Relaxed structures from a DFT study of the Σ5 (201) twin boundary in B20 CoSi

They can include metastable forms and reference structures, such as a clean host or a free molecule. Learned potentials proposed many of the starting structures, and made any amorphous part.

One form of the boundary (48 Co and 48 Si atoms, net moment 6.4 μB), relaxed in r2SCAN:
96
Lattice="8.9455 -4.0005 0 1.7891 4.0005 0 0 0 24.3952" pbc="T T T"
Co 8.165 -2.428 0.246
Co 6.548 -0.311 0.351
Si 2.956 -0.169 0.512
Si 1.36 2.067 0.847
Si 5.984 -2.409 1.156
Si 5.099 1.289 1.329
Co 0.786 -0.137 1.606
Co 8.835 -0.328 1.821
Co 4.603 -0.832 2.099
Co 2.973 1.266 2.258
Si 8.289 -2.54 2.59
Si 6.771 -0.362 2.836
Si 2.377 -0.833 3.11
Co 6.069 -2.49 3.545
Co 5.221 1.275 3.583
Si 1.463 3.024 3.564
Co 1.16 0.796 3.977
Si 4.698 -0.867 4.345
Co 8.249 -1.297 4.509
Si 3.29 1.121 4.708
Si 8.515 0.801 5.517
Co 2.888 -1.283 5.716
Si 9.145 -2.924 5.88
Co 5.547 -1.396 6.248
Co 9.687 -0.74 6.643
Si 5.878 0.895 6.661
Co 2.323 1.137 6.68
Si 7.573 -1.216 7.115
Si 2.995 3.195 7.39
Si 3.842 -0.484 7.635
Co 8.194 0.941 7.967
Co 9.056 -2.876 8.126
Co 4.345 1.635 8.405
Co 5.993 -0.495 8.619
Si 9.595 -0.66 8.897
Si 2.207 1.147 9.07
Si 6.523 1.609 9.378
Si 7.464 -2.09 9.713
Co 2.808 3.328 9.874
Co 3.675 -0.467 9.98
Co 7.912 0.038 10.425
Co 9.595 -2.112 10.645
Si 4.199 1.742 10.752
Si 5.747 -0.44 11.007
Si 10.153 -0.01 11.416
Si 2.077 0.291 11.671
Co 6.342 1.743 11.778
Co 7.277 -2.078 11.998
Co 2.57 2.428 12.443
Co 4.186 0.311 12.549
Si 7.779 0.169 12.71
Si 9.375 -2.067 13.045
Si 4.751 2.409 13.353
Si 5.636 -1.289 13.526
Co 9.948 0.137 13.804
Co 1.9 0.328 14.018
Co 6.132 0.832 14.297
Co 7.762 -1.266 14.456
Si 2.445 2.54 14.788
Si 3.964 0.362 15.033
Si 8.358 0.833 15.308
Co 4.666 2.49 15.743
Si 9.272 -3.024 15.762
Co 5.514 -1.275 15.78
Co 9.575 -0.796 16.175
Si 6.037 0.867 16.543
Co 2.486 1.297 16.707
Si 7.444 -1.121 16.906
Si 2.22 -0.801 17.715
Co 7.847 1.283 17.914
Si 1.589 2.924 18.078
Co 5.188 1.396 18.446
Co 1.048 0.74 18.84
Co 8.411 -1.137 18.878
Si 4.857 -0.895 18.859
Si 3.162 1.216 19.313
Si 7.74 -3.195 19.587
Si 6.893 0.484 19.833
Co 2.54 -0.941 20.165
Co 1.679 2.876 20.324
Co 6.389 -1.635 20.602
Co 4.741 0.495 20.817
Si 1.14 0.66 21.094
Si 8.528 -1.147 21.267
Si 4.212 -1.609 21.576
Si 3.271 2.09 21.911
Co 7.927 -3.328 22.072
Co 7.06 0.467 22.177
Co 2.822 -0.038 22.622
Co 1.14 2.112 22.842
Si 6.535 -1.742 22.95
Si 4.987 0.44 23.205
Si 0.581 0.01 23.614
Si 8.658 -0.291 23.868
Co 4.393 -1.743 23.976
Co 3.458 2.078 24.196

One form of the boundary (98 Co and 98 Si atoms, net moment 12.1 μB), relaxed in r2SCAN:
196
Lattice="8.9455 -4.0005 0 3.5782 8.0011 0 0 0 24.8113" pbc="T T T"
Co 1.598 2.118 0.196
Co 3.395 6.126 0.174
Co 8.89 0.232 0.35
Co 10.688 4.274 0.363
Si 5.309 0.399 0.542
Si 7.097 4.409 0.545
Si 3.753 2.613 0.766
Si 5.546 6.615 0.795
Si 10.133 2.155 1.057
Si 8.338 -1.849 1.173
Si 5.645 -2.14 1.43
Si 7.443 1.844 1.397
Co 3.155 0.439 1.621
Co 4.963 4.45 1.566
Co 2.245 4.207 1.719
Co 0.487 0.218 1.757
Co 8.728 3.724 2.147
Co 6.936 -0.294 2.165
Co 5.299 1.852 2.318
Co 7.108 5.842 2.337
Si 1.716 2.028 2.529
Si 3.502 6.007 2.517
Si 9.105 0.18 2.763
Si 10.906 4.228 2.768
Si 4.735 -0.28 3.147
Si 3.831 3.486 3.244
Si 6.549 3.743 3.152
Co 10.267 2.059 3.302
Si 2.077 -0.567 3.36
Co 8.515 -1.967 3.544
Co 7.695 1.772 3.686
Co 5.859 -2.234 3.779
Co 3.429 1.411 4.22
Co 5.182 5.288 4.205
Co 1.704 3.513 4.33
Co 3.499 7.445 4.323
Si 7.045 -0.391 4.48
Si 8.882 3.586 4.472
Si 5.708 1.686 4.619
Si 7.367 5.718 4.867
Si 1.18 1.41 5.039
Si 11.039 1.901 5.248
Co 4.943 -0.399 5.491
Co 6.881 3.545 5.493
Co 2.211 -0.539 5.598
Si 3.653 3.771 5.569
Si 10.69 4.584 5.71
Si 8.871 0.437 5.76
Co 4.055 5.92 6.344
Co 4.865 2.169 6.532
Co 7.366 -1.34 6.573
Co 9.2 2.605 6.594
Co 9.087 -3.485 6.83
Co 10.834 0.474 6.925
Si 3.578 0.457 7.111
Si 5.539 4.404 7.077
Si 5.151 -1.779 7.291
Si 6.995 2.182 7.332
Si 9.614 -1.406 7.593
Si 11.346 2.636 7.709
Si 3.24 2.866 7.938
Si 5.201 6.958 7.912
Co 7.61 4.401 8.09
Co 10.293 4.597 8.13
Co 5.783 0.363 8.159
Co 8.502 0.559 8.154
Co 1.976 1.071 8.721
Co 3.761 5.038 8.719
Si 7.217 -1.221 8.94
Co 3.646 -1.055 8.927
Co 5.418 2.937 8.912
Si 9.006 2.796 8.953
Si 8.767 -3.418 9.239
Si 10.55 0.581 9.279
Si 6 5.046 9.628
Si 4.203 1.045 9.673
Si 6.88 1.341 9.873
Si 8.672 5.339 9.868
Co 9.347 -1.221 10.045
Co 11.154 2.784 10.051
Co 4.902 6.973 10.236
Co 3.1 2.969 10.256
Co 5.577 -0.538 10.644
Co 7.37 3.478 10.632
Co 7.201 -2.666 10.758
Co 8.988 1.351 10.764
Si 1.819 1.188 10.998
Si 3.634 5.205 10.996
Si 5.204 3.004 11.246
Si 3.412 -1.008 11.264
Si 7.756 -0.567 11.573
Si 9.552 3.442 11.581
Si 10.438 -0.246 11.825
Si 12.228 3.743 11.845
Co 4.014 1.181 12.034
Co 5.802 5.185 12.042
Co 6.692 1.376 12.197
Co 8.489 5.368 12.199
Co 9.128 -2.126 12.58
Co 10.926 1.883 12.601
Co 1.835 -0.273 12.768
Co 3.634 3.768 12.756
Si 7.215 3.601 12.948
Si 5.426 -0.409 12.951
Si 6.978 -2.614 13.201
Si 8.77 1.388 13.171
Si 2.391 1.846 13.463
Si 4.186 5.85 13.579
Si 5.081 2.157 13.803
Si 6.878 6.141 13.836
Co 7.561 -0.449 13.972
Co 9.369 3.562 14.027
Co 10.279 -0.206 14.125
Co 12.037 3.783 14.162
Co 3.795 0.277 14.553
Co 5.588 4.295 14.57
Co 5.415 -1.841 14.742
Co 7.225 2.149 14.723
Si 9.022 -2.007 14.923
Si 10.808 1.972 14.934
Si 1.618 -0.227 15.174
Si 3.419 3.821 15.168
Si 5.975 0.257 15.558
Si 8.693 0.515 15.65
Si 7.789 4.281 15.552
Co 2.257 1.942 15.707
Si 10.446 4.567 15.766
Co 4.009 5.968 15.95
Co 4.829 2.228 16.091
Co 6.665 6.235 16.185
Co 7.342 -1.287 16.61
Co 9.095 2.59 16.626
Co 9.025 -3.445 16.729
Co 10.82 0.488 16.736
Si 3.641 0.415 16.878
Si 5.479 4.391 16.885
Si 6.816 2.315 17.025
Si 5.156 -1.717 17.273
Si 11.344 2.59 17.445
Si 1.485 2.099 17.654
Co 5.643 0.455 17.899
Co 7.581 4.4 17.897
Si 8.871 0.229 17.975
Co 10.312 4.54 18.003
Si 1.834 -0.584 18.115
Si 3.653 3.563 18.165
Co 8.469 -1.92 18.75
Co 7.659 1.832 18.938
Co 3.323 1.396 19
Co 5.157 5.341 18.979
Co 3.437 7.485 19.235
Co 1.689 3.526 19.331
Si 6.985 -0.403 19.482
Si 8.946 3.543 19.517
Si 5.529 1.819 19.738
Si 7.373 5.78 19.697
Si 2.909 5.406 19.998
Si 1.178 1.365 20.114
Si 7.322 -2.957 20.317
Si 9.284 1.135 20.343
Co 2.231 -0.596 20.535
Co 4.914 -0.401 20.496
Co 4.022 3.441 20.56
Co 6.741 3.637 20.565
Co 8.763 -1.037 21.125
Co 10.548 2.93 21.127
Co 7.106 1.064 21.318
Co 8.878 5.055 21.333
Si 5.307 5.221 21.345
Si 3.518 1.204 21.359
Si 3.757 7.419 21.645
Si 1.974 3.419 21.685
Si 6.524 -1.046 22.034
Si 8.321 2.955 22.078
Si 3.851 -1.338 22.274
Si 5.643 2.659 22.279
Co 1.37 1.217 22.456
Co 3.177 5.222 22.451
Co 7.622 -2.973 22.642
Co 9.424 1.032 22.662
Co 5.154 0.523 23.038
Co 6.946 4.539 23.05
Co 3.536 2.649 23.17
Co 5.323 6.667 23.164
Si 8.89 -1.205 23.402
Si 10.705 2.812 23.404
Si 7.319 0.996 23.652
Si 9.112 5.009 23.67
Si 2.971 0.558 23.987
Si 4.767 4.567 23.979
Si 2.085 4.247 24.231
Si 0.296 0.257 24.251
Co 6.722 -1.185 24.448
Co 8.51 2.82 24.439
Co 4.035 -1.368 24.604
Co 5.831 2.624 24.603

The cleaved cell (48 Co and 48 Si atoms, net moment 12.9 μB), relaxed in r2SCAN:
96
Lattice="8.9455 -4.0005 0 1.7891 4.0005 0 0 0 37.156" pbc="T T F"
Si 8.591 0.554 6.703
Co 4.837 2.305 7.05
Co 7.363 -1.299 7.461
Si 3.629 0.489 7.6
Co 8.895 -3.386 7.651
Si 5.194 -1.724 7.822
Si 9.613 -1.308 8.145
Si 3.16 2.996 8.404
Co 5.821 0.475 8.769
Co 8.455 0.597 9.01
Co 1.958 1.129 9.338
Co 3.604 -0.966 9.466
Si 7.195 -1.166 9.678
Si 8.768 -3.351 9.917
Si 4.171 1.105 10.222
Si 6.862 1.41 10.53
Co 9.395 -1.147 10.748
Co 3.106 3.012 10.828
Co 5.53 -0.469 11.273
Co 7.206 -2.606 11.466
Si 1.837 1.238 11.623
Si 3.382 -0.942 11.868
Si 7.757 -0.504 12.255
Si 10.448 -0.2 12.514
Co 3.985 1.247 12.657
Co 6.673 1.426 12.831
Co 9.132 -2.071 13.265
Co 1.826 -0.197 13.411
Si 5.405 -0.351 13.579
Si 6.969 -2.56 13.856
Si 2.389 1.902 14.207
Si 5.066 2.2 14.431
Co 7.573 -0.377 14.654
Co 10.248 -0.192 14.829
Co 3.759 0.342 15.165
Co 5.404 -1.803 15.359
Si 8.972 -1.957 15.569
Si 1.599 -0.14 15.829
Si 5.974 0.311 16.128
Si 8.602 0.601 16.473
Co 2.226 2.036 16.655
Co 4.84 2.247 16.734
Co 8.96 -3.4 17.295
Co 7.294 -1.271 17.252
Si 3.734 0.327 17.413
Si 5.113 -1.743 17.814
Si 9.466 -1.297 18.053
Co 5.72 0.437 18.436
Si 1.772 -0.445 18.502
Co 8.332 0.616 18.844
Co 3.32 1.41 19.324
Si 6.892 -0.993 19.668
Co 1.713 3.477 19.732
Si 5.502 1.841 20.116
Si 1.145 1.382 20.354
Si 7.628 -2.971 20.755
Co 2.245 -0.56 20.918
Co 4.942 -0.381 20.874
Co 8.723 -1.075 21.432
Co 7.137 1.015 21.51
Si 3.51 1.221 21.698
Si 1.977 3.372 22.041
Si 6.551 -1.068 22.337
Si 3.873 -1.352 22.599
Co 1.382 1.206 22.805
Co 7.636 -3 23.004
Co 5.198 0.522 23.339
Co 3.551 2.641 23.524
Si 8.912 -1.214 23.738
Si 7.347 0.982 23.954
Si 2.987 0.547 24.313
Si 0.305 0.241 24.593
Co 6.749 -1.199 24.742
Co 4.059 -1.39 24.904
Co 1.619 2.105 25.341
Co 8.905 0.227 25.508
Si 5.328 0.384 25.644
Si 3.767 2.611 25.942
Si 8.346 -1.86 26.318
Si 5.678 -2.169 26.509
Co 3.171 0.412 26.728
Co 0.487 0.242 26.884
Co 6.977 -0.288 27.256
Co 5.345 1.808 27.42
Si 1.759 2.01 27.628
Si 9.133 0.19 28.009
Si 4.773 -0.275 28.212
Co 8.51 -1.977 28.699
Si 2.205 -0.546 28.675
Co 5.824 -2.222 28.775
Co 3.428 1.325 29.209
Co 1.856 3.421 29.357
Si 7.079 -0.421 29.577
Si 1.26 1.287 30.037
Si 5.617 1.674 29.953
Co 4.959 -0.443 30.453

The cleaved cell (48 Co and 48 Si atoms, net moment 5.1 μB), relaxed in r2SCAN:
96
Lattice="8.9455 -4.0005 0 1.7891 4.0005 0 0 0 37.156" pbc="T T F"
Si 5.223 -1.761 6.575
Si 3.191 2.957 7.029
Co 5.794 0.369 7.216
Co 8.361 0.65 7.48
Co 1.944 1.091 7.818
Si 7.258 -1.243 7.89
Co 3.553 -1.003 7.919
Si 8.71 -3.357 8.144
Si 4.136 1.09 8.558
Si 6.798 1.391 8.949
Co 9.35 -1.161 9.132
Co 3.07 2.989 9.345
Co 5.507 -0.49 9.737
Co 7.17 -2.592 9.874
Si 1.782 1.231 10.032
Si 3.365 -0.958 10.251
Si 7.73 -0.52 10.628
Si 10.411 -0.206 10.892
Co 3.994 1.242 11.08
Co 6.658 1.402 11.232
Co 9.088 -2.083 11.659
Co 1.811 -0.214 11.812
Si 5.389 -0.373 12.007
Si 6.941 -2.571 12.271
Si 2.362 1.891 12.613
Si 5.05 2.19 12.853
Co 7.545 -0.386 13.063
Co 10.222 -0.208 13.223
Co 3.727 0.331 13.571
Co 5.378 -1.82 13.781
Si 8.945 -1.968 13.977
Si 1.571 -0.155 14.241
Si 5.948 0.294 14.545
Si 8.573 0.582 14.887
Co 2.199 2.023 15.066
Co 4.811 2.228 15.147
Co 8.931 -3.418 15.698
Co 7.266 -1.29 15.665
Si 3.703 0.31 15.826
Si 5.084 -1.762 16.232
Si 9.436 -1.315 16.462
Si 1.743 -0.469 16.913
Co 5.689 0.417 16.851
Co 8.3 0.597 17.257
Co 3.288 1.389 17.74
Si 6.864 -1.015 18.081
Co 1.681 3.454 18.141
Si 5.471 1.817 18.532
Si 1.114 1.359 18.764
Si 7.597 -2.994 19.166
Co 2.214 -0.583 19.331
Co 4.915 -0.404 19.29
Co 8.693 -1.1 19.847
Co 7.105 0.99 19.929
Si 3.482 1.194 20.111
Si 1.946 3.347 20.451
Si 6.522 -1.091 20.756
Si 3.846 -1.375 21.015
Co 1.352 1.18 21.215
Co 7.601 -3.023 21.413
Co 5.171 0.498 21.756
Co 3.525 2.615 21.928
Si 8.874 -1.235 22.149
Si 7.314 0.96 22.379
Si 2.962 0.517 22.725
Si 0.272 0.214 22.996
Co 6.711 -1.223 23.17
Co 4.039 -1.422 23.319
Co 1.581 2.081 23.733
Co 8.873 0.216 23.92
Si 5.309 0.358 24.084
Si 3.749 2.557 24.323
Si 8.307 -1.877 24.704
Si 5.648 -2.184 24.972
Co 3.148 0.372 25.112
Co 0.454 0.196 25.297
Co 6.95 -0.312 25.743
Co 5.305 1.785 25.861
Si 1.736 1.963 26.009
Si 9.089 0.188 26.332
Si 4.756 -0.305 26.654
Si 2.105 -0.631 26.905
Co 8.504 -2.005 27.074
Co 5.812 -2.206 27.292
Co 3.367 1.248 27.634
Co 1.758 3.394 27.766
Si 7.087 -0.364 28.18
Si 5.568 1.626 28.443
Si 1.211 1.268 28.457
Si 7.355 -2.88 28.971
Co 4.907 -0.49 28.957
Co 2.163 -0.774 29.272
Co 8.843 -1.065 29.496
Si 3.596 0.922 29.978
Co 9.221 -3.313 30.387
Si 1.917 2.491 30.582
